Relaxed structures from a DFT study of F on O's site next to N on O's site in HfZrO4 (Pc); polar orthorhombic phase, Hf and Zr in alternate (001) planes, at a 3-fold site of O

They can include metastable forms, forms that only their symmetry keeps from distorting, and reference structures, such as a clean host or a free molecule. Many lattices were held, and may come from another functional. Learned potentials proposed many of the starting structures, and made any amorphous part.

A supercell with the defect (1 F, 16 Hf, 1 N, 62 O and 16 Zr atoms, charge +2), relaxed in HSE06:
96
Lattice="10.5309 0 -0.0159 -0.0154 5.0511 10.1562 5.2654 -10.1022 -0.008" pbc="T T T"
Hf 8.047 -6.195 0.025
Hf 10.722 -3.88 -0.008
O 11.956 -5.263 1.249
O 4.05 -4.963 1.224
O 4.024 0.297 1.241
O 6.687 -5.005 1.283
O 9.376 -4.868 1.282
O 1.461 -0.204 1.289
O 6.682 -0.181 1.27
O 9.338 0.16 1.266
O 5.13 -2.727 1.689
O 11.219 -7.959 1.798
O 5.974 -7.882 1.758
O 8.555 -7.16 1.838
O 13.863 -7.249 1.781
O 11.316 -2.841 1.775
N 3.679 -2.322 1.772
O 8.503 -2.203 1.792
Zr 10.402 -6.27 2.534
Zr 5.105 -6.223 2.533
Zr 12.992 -3.935 2.534
Zr 10.359 -1.188 2.535
Zr 5.109 -0.881 2.53
Zr 2.433 1.221 2.544
Zr 7.882 -3.931 2.623
Zr 7.765 1.207 2.562
O 6.545 -5.276 3.814
O 11.775 -5.237 3.818
O 9.168 -4.899 3.832
O 3.912 -4.823 3.825
O 1.156 -0.171 3.829
O 3.794 0.136 3.815
O 9.091 0.162 3.824
O 6.473 -0.131 3.873
O 7.074 -2.817 4.238
O 12.443 -7.878 4.348
O 9.801 -7.278 4.33
O 15.062 -7.237 4.306
O 12.47 -2.827 4.32
O 9.755 -2.252 4.296
O 1.891 2.172 4.367
F 4.578 -2.163 4.464
Hf 8.095 -6.275 5.078
Hf 13.355 -6.221 5.085
Hf 5.514 -3.99 5.112
Hf 10.736 -3.866 5.092
Hf 8.056 -1.182 5.084
Hf 2.701 -1.126 5.131
Hf 5.455 1.215 5.15
Hf 10.664 1.193 5.081
O 6.71 -5.226 6.328
O 11.985 -5.207 6.335
O 9.341 -4.865 6.328
O 14.621 -4.892 6.341
O 11.934 -0.157 6.34
O 4.051 0.168 6.329
O 9.315 0.172 6.347
O 6.7 -0.176 6.367
O 5.983 -2.87 6.827
O 3.328 -2.185 6.844
O 8.597 -2.191 6.847
O 3.333 2.867 6.847
O 11.235 -2.843 6.857
O 0.685 2.187 6.88
O 5.968 2.186 6.896
O 8.588 2.864 6.878
Zr 15.626 -6.254 7.64
Zr 10.371 -6.208 7.602
Zr 13.018 -3.861 7.615
Zr 7.741 -3.848 7.634
Zr 5.099 -1.211 7.599
Zr 10.344 -1.178 7.629
Zr 2.456 1.218 7.626
Zr 7.729 1.188 7.649
O 6.471 -5.215 8.887
O 11.735 -5.223 8.884
O 9.114 -4.865 8.881
O 14.365 -4.88 8.886
O 6.455 -0.209 8.902
O 11.732 -0.169 8.882
O 3.827 0.168 8.87
O 9.086 0.187 8.915
O 4.467 2.837 9.312
O 7.155 -2.835 9.425
O 12.403 -2.848 9.4
O 4.503 -2.231 9.386
O 9.757 -2.177 9.428
O 1.869 2.228 9.404
O 9.76 2.836 9.433
O 7.085 2.207 9.463
Hf 5.426 -3.881 10.146
Hf 10.698 -3.836 10.108
Hf 13.322 -1.191 10.13
Hf 5.325 1.146 10.055
Hf 2.824 3.88 10.131
Hf 8.045 3.865 10.141

A supercell with the defect (1 F, 16 Hf, 1 N, 62 O and 16 Zr atoms, charge +2), relaxed in PBEsol:
96
Lattice="10.5309 0 -0.0159 -0.0154 5.0511 10.1562 5.2654 -10.1022 -0.008" pbc="T T T"
Hf 8.047 -6.191 0.018
O 11.94 -5.28 1.244
O 4.036 -4.949 1.225
O 4.008 0.306 1.24
O 6.673 -5.015 1.287
O 9.365 -4.855 1.28
O 1.449 -0.218 1.291
O 6.677 -0.184 1.262
O 9.328 0.173 1.266
O 5.141 -2.737 1.703
O 11.205 -7.977 1.813
O 5.965 -7.895 1.766
O 13.854 -7.233 1.791
O 11.313 -2.852 1.781
N 3.679 -2.321 1.782
O 8.5 -2.188 1.802
O 8.544 -7.148 1.851
Zr 10.396 -6.265 2.522
Zr 5.107 -6.218 2.522
Zr 12.986 -3.945 2.519
Zr 10.357 -1.185 2.524
Zr 5.114 -0.872 2.524
Zr 2.43 1.216 2.537
Zr 7.766 1.205 2.55
Zr 7.876 -3.928 2.616
O 6.552 -5.285 3.815
O 11.781 -5.251 3.817
O 9.175 -4.885 3.832
O 3.918 -4.811 3.824
O 1.169 -0.181 3.827
O 3.812 0.154 3.822
O 9.105 0.175 3.824
O 6.49 -0.146 3.874
O 9.81 -7.261 4.342
O 15.073 -7.222 4.314
O 7.081 -2.827 4.251
O 12.476 -2.842 4.328
O 9.763 -2.237 4.306
O 12.452 -7.893 4.359
O 1.899 2.159 4.378
F 4.585 -2.149 4.473
Hf 8.095 -6.27 5.07
Hf 13.355 -6.216 5.071
Hf 5.509 -3.992 5.102
Hf 10.737 -3.869 5.081
Hf 8.06 -1.176 5.076
Hf 2.704 -1.126 5.121
Hf 5.453 1.209 5.137
Hf 10.665 1.188 5.07
O 6.692 -5.242 6.331
O 11.97 -5.221 6.333
O 9.323 -4.853 6.327
O 14.604 -4.879 6.341
O 11.92 -0.171 6.337
O 4.038 0.178 6.332
O 9.301 0.183 6.348
O 6.687 -0.188 6.368
O 5.973 -2.881 6.837
O 11.226 -2.859 6.869
O 3.319 -2.175 6.854
O 8.588 -2.181 6.857
O 0.674 2.172 6.889
O 5.956 2.171 6.906
O 3.324 2.88 6.86
O 8.58 2.877 6.885
Zr 15.625 -6.251 7.628
Zr 10.37 -6.206 7.59
Zr 7.739 -3.858 7.622
Zr 13.016 -3.868 7.603
Zr 5.101 -1.205 7.593
Zr 10.339 -1.178 7.62
Zr 2.454 1.209 7.612
Zr 7.728 1.185 7.638
O 6.484 -5.229 8.888
O 11.747 -5.236 8.881
O 9.126 -4.855 8.88
O 14.377 -4.868 8.886
O 6.467 -0.219 8.905
O 11.745 -0.185 8.878
O 3.836 0.177 8.868
O 9.098 0.199 8.915
O 4.483 2.854 9.327
O 12.414 -2.863 9.41
O 7.165 -2.848 9.434
O 4.514 -2.217 9.398
O 9.765 -2.164 9.441
O 1.881 2.211 9.412
O 9.772 2.849 9.44
O 7.097 2.195 9.47
Hf 5.43 -3.886 10.136
Hf 10.699 -3.843 10.098
Hf 13.323 -1.187 10.115
Hf 5.328 1.147 10.051
Hf 10.709 1.165 10.134
Hf 2.827 3.881 10.124
Hf 8.049 3.869 10.129

A supercell with the defect (1 F, 16 Hf, 1 N, 62 O and 16 Zr atoms, charge +2), relaxed in RPBE:
96
Lattice="10.5309 0 -0.0159 -0.0154 5.0511 10.1562 5.2654 -10.1022 -0.008" pbc="T T T"
Hf 8.046 -6.189 0.011
O 11.925 -5.294 1.232
O 4.02 -4.94 1.212
O 6.669 -0.19 1.241
O 3.992 0.315 1.228
O 6.656 -5.035 1.28
O 9.348 -4.839 1.268
O 1.442 -0.237 1.284
O 9.317 0.185 1.255
O 5.166 -2.765 1.75
O 11.185 -7.996 1.839
O 5.947 -7.914 1.79
O 13.836 -7.216 1.815
O 11.301 -2.866 1.801
N 3.679 -2.311 1.808
O 8.479 -2.169 1.825
O 8.524 -7.131 1.875
Zr 10.391 -6.262 2.511
Zr 5.104 -6.215 2.51
Zr 12.989 -3.95 2.507
Zr 10.355 -1.184 2.512
Zr 5.118 -0.867 2.506
Zr 2.43 1.215 2.53
Zr 7.767 1.204 2.539
Zr 7.86 -3.924 2.598
O 6.555 -5.297 3.802
O 11.789 -5.265 3.801
O 9.179 -4.864 3.815
O 3.925 -4.8 3.81
O 1.182 -0.195 3.813
O 3.828 0.172 3.812
O 9.117 0.19 3.811
O 6.503 -0.164 3.858
O 15.092 -7.203 4.335
O 12.494 -2.86 4.344
O 7.092 -2.842 4.268
O 9.782 -2.213 4.326
O 9.829 -7.237 4.363
O 1.918 2.138 4.402
O 7.204 2.185 4.389
F 4.601 -2.128 4.501
Hf 8.092 -6.265 5.061
Hf 13.351 -6.218 5.063
Hf 5.503 -3.994 5.094
Hf 10.734 -3.869 5.069
Hf 8.06 -1.175 5.067
Hf 2.702 -1.124 5.108
Hf 5.45 1.203 5.124
Hf 10.662 1.185 5.063
O 6.673 -5.26 6.323
O 11.951 -5.235 6.319
O 14.584 -4.865 6.33
O 9.303 -4.837 6.313
O 11.901 -0.188 6.327
O 4.019 0.192 6.322
O 9.283 0.196 6.338
O 6.668 -0.205 6.357
O 5.954 -2.901 6.862
O 11.208 -2.877 6.891
O 3.299 -2.159 6.878
O 8.57 -2.167 6.879
O 5.936 2.154 6.925
O 11.185 2.153 6.899
O 3.303 2.9 6.884
O 8.56 2.893 6.912
Zr 10.369 -6.202 7.574
Zr 15.623 -6.247 7.618
Zr 7.736 -3.862 7.612
Zr 13.013 -3.874 7.591
Zr 5.096 -1.203 7.585
Zr 10.338 -1.175 7.611
Zr 2.453 1.206 7.599
Zr 7.723 1.18 7.627
O 11.759 -5.253 8.864
O 6.499 -5.248 8.879
O 14.391 -4.852 8.873
O 9.14 -4.838 8.866
O 6.475 -0.231 8.895
O 11.756 -0.2 8.864
O 3.845 0.191 8.853
O 9.108 0.213 8.9
O 4.512 2.879 9.347
O 12.434 -2.886 9.43
O 4.534 -2.199 9.42
O 1.909 2.186 9.436
O 7.185 -2.867 9.456
O 9.786 -2.141 9.465
O 7.12 2.173 9.492
O 9.796 2.871 9.465
Hf 5.333 1.153 10.048
Hf 5.432 -3.89 10.129
Hf 10.699 -3.845 10.087
Hf 13.321 -1.186 10.102
Hf 10.71 1.163 10.124
Hf 2.831 3.881 10.116
Hf 8.049 3.871 10.118

A supercell with the defect (1 F, 16 Hf, 1 N, 62 O and 16 Zr atoms, charge +2), relaxed in r2SCAN:
96
Lattice="10.5309 0 -0.0159 -0.0154 5.0511 10.1562 5.2654 -10.1022 -0.008" pbc="T T T"
Hf 8.046 -6.19 0.018
O 11.942 -5.28 1.238
O 4.036 -4.954 1.217
O 4.013 0.3 1.234
O 6.674 -5.02 1.28
O 9.362 -4.854 1.273
O 1.455 -0.221 1.286
O 6.678 -0.185 1.256
O 9.331 0.172 1.259
O 5.152 -2.751 1.717
O 11.203 -7.978 1.815
O 5.963 -7.9 1.769
O 13.851 -7.232 1.793
O 11.307 -2.858 1.786
N 3.671 -2.314 1.789
O 8.493 -2.182 1.805
O 8.539 -7.146 1.85
Zr 10.396 -6.266 2.523
Zr 5.11 -6.22 2.522
Zr 12.991 -3.947 2.522
Zr 10.361 -1.187 2.525
Zr 5.121 -0.881 2.524
Zr 2.436 1.217 2.539
Zr 7.873 -3.923 2.613
Zr 7.77 1.207 2.552
O 6.551 -5.282 3.813
O 11.782 -5.249 3.814
O 9.173 -4.885 3.827
O 3.92 -4.812 3.822
O 1.172 -0.181 3.825
O 3.816 0.151 3.818
O 9.107 0.174 3.822
O 6.491 -0.145 3.871
O 9.807 -7.265 4.346
O 15.07 -7.227 4.319
O 7.073 -2.82 4.253
O 12.476 -2.838 4.332
O 9.761 -2.241 4.31
O 12.45 -7.89 4.364
O 1.897 2.164 4.381
F 4.581 -2.151 4.481
Hf 8.092 -6.267 5.07
Hf 13.353 -6.217 5.074
Hf 5.506 -3.989 5.103
Hf 10.735 -3.869 5.081
Hf 8.058 -1.175 5.076
Hf 2.705 -1.125 5.12
Hf 5.453 1.208 5.136
Hf 10.666 1.187 5.072
O 6.693 -5.241 6.324
O 11.971 -5.22 6.326
O 9.324 -4.853 6.319
O 14.604 -4.88 6.335
O 11.922 -0.171 6.332
O 4.038 0.18 6.325
O 9.302 0.183 6.341
O 6.687 -0.189 6.362
O 5.969 -2.884 6.839
O 11.223 -2.861 6.87
O 3.315 -2.172 6.854
O 8.584 -2.178 6.857
O 0.671 2.17 6.892
O 5.953 2.17 6.906
O 3.318 2.884 6.861
O 8.575 2.879 6.89
Zr 15.627 -6.252 7.63
Zr 10.372 -6.207 7.589
Zr 7.742 -3.855 7.622
Zr 13.018 -3.867 7.605
Zr 5.1 -1.206 7.593
Zr 10.344 -1.178 7.622
Zr 2.458 1.212 7.615
Zr 7.729 1.186 7.639
O 6.487 -5.229 8.887
O 11.748 -5.236 8.879
O 9.129 -4.853 8.877
O 14.38 -4.869 8.884
O 6.465 -0.217 8.904
O 11.745 -0.182 8.877
O 3.837 0.176 8.866
O 9.099 0.198 8.911
O 4.48 2.85 9.328
O 12.411 -2.859 9.413
O 7.163 -2.844 9.438
O 4.511 -2.223 9.401
O 9.765 -2.167 9.447
O 1.88 2.215 9.419
O 9.77 2.846 9.447
O 7.094 2.198 9.478
Hf 5.429 -3.886 10.138
Hf 10.699 -3.843 10.1
Hf 13.322 -1.187 10.116
Hf 5.328 1.148 10.055
Hf 10.708 1.166 10.137
Hf 2.827 3.885 10.121
Hf 8.047 3.87 10.131
